Relaxed crystal structures

RbCoCl3 (P63/mmc), relaxed in r2SCAN+U:
{"group": "P6_3/mmc", "cell": {"a": 7.043, "c": 5.992}, "sites": [["Rb", "2c", "1/3", "2/3", 0.25], ["Co", "2a", 0, 0, 0], ["Cl", "6h", 0.8403, 0.6806, 0.25]]}

CoRuCl6 (C2), relaxed in r2SCAN+U:
{"group": "C2", "cell": {"a": 6.081, "b": 10.693, "c": 6.075, "beta": 92.5}, "sites": [["Co", "2a", 0, 0, 0], ["Ru", "2a", 0, 0.3291, 0], ["Cl", "4c", 0.1473, 0.1709, 0.2253], ["Cl", "4c", 0.1793, 0.4826, 0.2229], ["Cl", "4c", 0.1964, 0.8387, 0.2185]]}

CoRuCl6 (R-3), relaxed in r2SCAN+U:
{"group": "R-3", "cell": {"a": 6.01, "c": 16.208}, "sites": [["Ru", "3a", 0, 0, 0], ["Co", "3b", 0, 0, 0.5], ["Cl", "18f", 0.3189, 0.3214, 0.0822]]}

CoNbCl6 (R-3), relaxed in r2SCAN+U:
{"group": "R-3", "cell": {"a": 6.143, "c": 16.671}, "sites": [["Nb", "3a", 0, 0, 0], ["Co", "3b", 0, 0, 0.5], ["Cl", "18f", 0.317, 0.3276, 0.0836]]}

CoRhCl6 (C2), relaxed in r2SCAN+U:
{"group": "C2", "cell": {"a": 6.038, "b": 10.554, "c": 5.836, "beta": 91}, "sites": [["Co", "2a", 0, 0, 0], ["Rh", "2a", 0, 0.332, 0], ["Cl", "4c", 0.1482, 0.1721, 0.2296], ["Cl", "4c", 0.1694, 0.4866, 0.2284], ["Cl", "4c", 0.1864, 0.8378, 0.2252]]}

Cs2CoCl6 (Fm-3m), relaxed in r2SCAN+U:
{"group": "Fm-3m", "cell": {"a": 10.244}, "sites": [["Cs", "8c", 0.25, 0.25, 0.25], ["Co", "4a", 0, 0, 0], ["Cl", "24e", 0.2201, 0, 0]]}

CoMoCl6 (C2), relaxed in r2SCAN+U:
{"group": "C2", "cell": {"a": 6.279, "b": 10.67, "c": 6.143, "beta": 90.96}, "sites": [["Co", "2a", 0, 0, 0], ["Mo", "2a", 0, 0.341, 0], ["Cl", "4c", 0.1375, 0.172, 0.2242], ["Cl", "4c", 0.1755, 0.4866, 0.2288], ["Cl", "4c", 0.182, 0.847, 0.2227]]}

Rb2NaCoCl6 (Immm), relaxed in r2SCAN+U:
{"group": "Immm", "cell": {"a": 7.137, "b": 7.204, "c": 10.214}, "sites": [["Rb", "4i", 0, 0, 0.2502], ["Na", "2b", 0, 0.5, 0.5], ["Co", "2d", 0.5, 0, 0.5], ["Cl", "4j", 0.5, 0, 0.2652], ["Cl", "8n", 0.2325, 0.267, 0]]}
